Relaxed surfaces of NbCoB2 (Pnma)

Miller indices refer to the conventional cell with roughly a = 6.1 Å, b = 3.1 Å, c = 8.2 Å. A slab's termination, or an adsorbate's site, needn't be the most stable one. Unless it was free, the lattice is the bulk crystal's, which may come from another functional.

A (210) slab (32 B, 16 Co and 16 Nb atoms), relaxed in RPBE:
64
Lattice="8.2205 0 0 0 8.7218 0 0 0 22.4752" pbc="T T F"
Co 7.248 0.436 7.527
Co 5.082 4.797 7.527
B 7.59 2.421 7.587
B 4.741 6.782 7.587
B 2.779 2.173 7.873
B 1.331 6.534 7.873
Nb 5.19 2.008 8.019
B 6.895 4.008 8.013
Nb 7.141 6.369 8.019
B 5.435 8.369 8.013
Nb 1.1 4.111 8.157
Nb 3.011 8.472 8.157
Co 0.979 1.455 8.423
B 3.478 3.709 8.379
Co 3.131 5.815 8.423
B 0.633 8.07 8.379
Co 7.303 2.668 9.583
Co 5.028 7.029 9.583
B 4.738 0.372 9.667
B 7.593 4.732 9.667
B 1.377 0.139 9.954
B 2.733 4.499 9.954
Nb 5.197 4.315 10.091
Nb 7.134 8.676 10.091
B 5.498 1.932 10.318
Nb 3.024 2.084 10.252
B 6.833 6.293 10.318
Nb 1.087 6.445 10.252
B 0.636 1.691 10.572
B 3.474 6.052 10.572
Co 0.952 3.779 10.73
Co 3.158 8.14 10.73
Co 5.062 0.582 11.746
Co 7.269 4.943 11.746
B 4.747 2.67 11.903
B 7.584 7.031 11.903
Nb 7.134 2.276 12.223
B 1.388 2.429 12.157
Nb 5.197 6.637 12.223
B 2.723 6.79 12.157
Nb 1.087 0.046 12.384
Nb 3.023 4.406 12.384
B 5.488 4.222 12.522
B 6.843 8.583 12.522
B 0.628 3.989 12.808
B 3.483 8.35 12.808
Co 3.193 1.693 12.893
Co 0.917 6.054 12.893
B 7.588 0.652 14.096
Co 5.089 2.906 14.052
B 4.743 5.012 14.096
Co 7.241 7.267 14.052
Nb 5.21 0.249 14.318
Nb 7.121 4.61 14.318
B 2.785 0.353 14.463
Nb 1.08 2.353 14.456
B 1.325 4.714 14.463
Nb 3.031 6.714 14.456
B 6.89 2.188 14.603
B 5.441 6.549 14.603
B 3.48 1.94 14.888
Co 3.138 3.925 14.949
B 0.631 6.301 14.888
Co 0.972 8.286 14.949

A (210) slab with N added as an adsorbate (32 B, 16 Co, 1 N and 16 Nb atoms), relaxed in RPBE with the first 32 atoms held:
65
Lattice="8.2205 0 0 0 8.7218 0 0 0 22.4752" pbc="T T F"
Co 7.248 0.436 6.277
B 7.59 2.421 6.337
Co 5.082 4.797 6.277
B 4.741 6.782 6.337
B 2.779 2.173 6.623
B 1.331 6.534 6.623
Nb 5.19 2.008 6.769
B 6.895 4.008 6.763
Nb 7.141 6.369 6.769
B 5.435 8.369 6.763
Nb 1.1 4.111 6.907
Nb 3.011 8.472 6.907
B 3.478 3.709 7.129
B 0.633 8.07 7.129
Co 0.979 1.455 7.173
Co 3.131 5.815 7.173
Co 7.303 2.668 8.333
Co 5.028 7.029 8.333
B 4.738 0.372 8.417
B 7.593 4.732 8.417
B 1.377 0.139 8.704
B 2.733 4.499 8.704
Nb 5.197 4.315 8.841
Nb 7.134 8.676 8.841
Nb 3.024 2.084 9.002
Nb 1.087 6.445 9.002
B 5.498 1.932 9.068
B 6.833 6.293 9.068
B 0.636 1.691 9.322
B 3.474 6.052 9.322
Co 0.952 3.779 9.48
Co 3.158 8.14 9.48
Co 5.065 0.577 10.482
Co 7.265 4.945 10.493
B 4.752 2.669 10.643
B 7.582 7.035 10.641
B 1.386 2.424 10.901
B 2.723 6.785 10.915
Nb 7.133 2.269 10.972
Nb 5.187 6.631 10.996
Nb 1.08 0.034 11.129
Nb 3.024 4.399 11.142
B 5.489 4.222 11.273
B 6.835 8.59 11.277
Co 3.196 1.681 11.607
B 0.63 3.976 11.555
Co 0.926 6.029 11.623
B 3.494 8.33 11.586
Co 7.281 7.239 12.737
B 7.581 0.636 12.838
Co 5.093 2.868 12.793
B 4.766 4.946 12.812
B 2.699 0.407 13.122
Nb 7.137 4.57 13.076
Nb 5.182 0.214 13.159
Nb 1.073 2.35 13.2
B 1.339 4.709 13.2
Nb 3.069 6.751 13.305
B 6.891 2.169 13.356
B 5.529 6.433 13.509
B 3.463 1.961 13.603
B 0.629 6.283 13.617
Co 3.147 3.935 13.689
Co 0.975 8.271 13.693
N 4.743 7.326 14.36

A (210) slab with N added as an adsorbate (32 B, 16 Co, 1 N and 16 Nb atoms), relaxed in RPBE with the first 32 atoms held:
65
Lattice="8.2205 0 0 0 8.7218 0 0 0 22.4752" pbc="T T F"
Co 7.248 0.436 6.277
B 7.59 2.421 6.337
Co 5.082 4.797 6.277
B 4.741 6.782 6.337
B 2.779 2.173 6.623
B 1.331 6.534 6.623
Nb 5.19 2.008 6.769
B 6.895 4.008 6.763
Nb 7.141 6.369 6.769
B 5.435 8.369 6.763
Nb 1.1 4.111 6.907
Nb 3.011 8.472 6.907
B 3.478 3.709 7.129
B 0.633 8.07 7.129
Co 0.979 1.455 7.173
Co 3.131 5.815 7.173
Co 7.303 2.668 8.333
Co 5.028 7.029 8.333
B 4.738 0.372 8.417
B 7.593 4.732 8.417
B 1.377 0.139 8.704
B 2.733 4.499 8.704
Nb 5.197 4.315 8.841
Nb 7.134 8.676 8.841
Nb 3.024 2.084 9.002
Nb 1.087 6.445 9.002
B 5.498 1.932 9.068
B 6.833 6.293 9.068
B 0.636 1.691 9.322
B 3.474 6.052 9.322
Co 0.952 3.779 9.48
Co 3.158 8.14 9.48
Co 5.06 0.583 10.495
Co 7.277 4.959 10.507
B 4.748 2.685 10.647
B 7.598 7.038 10.664
B 1.384 2.425 10.895
B 2.717 6.801 10.922
Nb 7.129 2.275 10.965
Nb 5.202 6.644 10.973
Nb 1.076 0.035 11.135
Nb 3.026 4.421 11.139
B 5.487 4.24 11.272
B 6.846 8.596 11.27
B 0.616 3.982 11.539
Co 3.193 1.709 11.616
B 3.476 8.351 11.562
Co 0.933 6.065 11.686
B 7.583 0.664 12.845
Co 5.081 2.921 12.787
B 4.743 5.039 12.846
Co 7.271 7.286 12.787
Nb 5.223 0.286 13.053
B 2.789 0.401 13.126
B 1.317 4.633 13.12
Nb 7.122 4.593 13.072
Nb 1.062 2.322 13.194
B 6.869 2.192 13.348
B 5.474 6.561 13.347
Nb 2.995 6.744 13.301
B 3.474 1.958 13.623
Co 3.134 3.928 13.692
B 0.603 6.176 13.807
Co 0.989 8.481 13.821
N 1.473 6.898 14.674
